Relaxed structures: GaGeSe

In GaGeSe, a fraction x of the Ge atoms was replaced by Sn. Every composition used one cell of 12 atoms with 4 of these sites, and the atoms and the lattice relaxed.

GaGeSe (R-3m), relaxed in rVV10:
{"group": "R-3m", "cell": {"a": 3.963, "c": 33.643}, "sites": [["Ga", "6c", 0, 0, 0.2466], ["Ge", "6c", 0, 0, 0.3203], ["Se", "6c", 0, 0, 0.1199]]}

Ga2SnGeSe2 (Cm), relaxed in rVV10:
{"group": "Cm", "cell": {"a": 7.099, "b": 4.1, "c": 11.643, "beta": 101.72}, "sites": [["Ga", "2a", 0.2436, 0.5, 0.2306], ["Ga", "2a", 0.2583, 0, 0.775], ["Ge", "2a", 0.3159, 0.5, 0.4477], ["Se", "2a", 0.1226, 0.5, 0.8678], ["Se", "2a", 0.3796, 0, 0.1387], ["Sn", "2a", 0.1801, 0, 0.5402]]}

GaSnSe (C2/m), relaxed in rVV10:
{"group": "C2/m", "cell": {"a": 7.228, "b": 4.193, "c": 12.012, "beta": 101.51}, "sites": [["Ga", "4i", 0.2377, 0.5, 0.2136], ["Se", "4i", 0.1239, 0.5, 0.8705], ["Sn", "4i", 0.1862, 0, 0.5579]]}
